Relaxed point defects in TlAgMgCdSe4 (P2221)

Each is one defect in a periodic cell, named by the atoms that it adds and removes. Nearby atoms may have rearranged, and its site needn't be the most stable one. Unless it was free, the lattice is the bulk crystal's, which may come from another functional.

One Tl vacancy (Ag8Cd8Mg8Se32Tl7, net moment 1 μB), relaxed in r2SCAN:
63
Lattice="0 0 -12.2373 0 12.1224 6.1186 12.235 0 -18.3559" pbc="T T T"
Se 10.675 0.001 -24.516
Se 10.604 6.042 -24.463
Mg 9.199 4.527 -22.941
Se 10.684 3.028 -21.454
Se 10.7 8.996 -21.464
Ag 8.791 1.754 -20.232
Cd 12.18 4.571 -19.91
Mg 9.189 7.546 -19.934
Se 10.646 6.086 -18.377
Se 7.703 9.009 -18.406
Se 7.66 3.065 -18.332
Mg 9.159 4.602 -16.915
Cd 6.103 7.531 -16.866
Ag 9.373 10.392 -16.875
Tl 6.04 1.493 -16.831
Cd 12.214 7.617 -16.774
Se 7.704 11.965 -15.423
Se 7.703 0.034 -15.297
Se 4.494 3.081 -15.291
Se 10.709 3.196 -15.341
Se 7.696 6.009 -15.342
Se 10.726 9.02 -15.176
Ag 2.977 1.417 -13.931
Mg 9.218 7.493 -13.875
Ag 9.262 1.597 -13.814
Cd 6.112 4.559 -13.772
Tl 6.073 10.584 -13.781
Tl 11.476 11.079 -13.142
Se 7.664 8.933 -12.353
Se 7.72 3.078 -12.254
Se 4.481 6.02 -12.251
Se 1.549 3.017 -12.192
Se 4.466 12.056 -12.214
Tl 6.123 1.485 -10.765
Mg 3.082 4.537 -10.677
Cd 6.102 7.5 -10.72
Ag 2.913 10.579 -10.588
Se 0.126 1.854 -10.547
Ag 8.831 10.25 -10.495
Se 4.558 3.032 -9.202
Se 7.729 6.028 -9.196
Se 1.633 6.056 -9.208
Se 4.535 9.009 -9.193
Ag 3.009 1.422 -7.734
Cd 6.09 4.58 -7.663
Tl 6.102 10.561 -7.662
Cd 0.064 4.656 -7.585
Mg 2.998 7.607 -7.633
Se 1.418 9.089 -6.308
Se 4.494 12.098 -6.15
Se 1.606 3.045 -6.146
Se 4.477 6.058 -6.148
Cd 0.105 7.546 -4.688
Ag 3.016 10.348 -4.738
Tl 0.127 1.429 -4.569
Mg 3.053 4.543 -4.619
Se 1.583 12.083 -3.248
Se 1.598 6.004 -3.067
Se 4.508 8.998 -3.061
Tl 0.009 10.6 -1.579
Mg 3.029 7.519 -1.545
Se 1.573 9.03 -0.051
Se 1.351 11.961 3.21
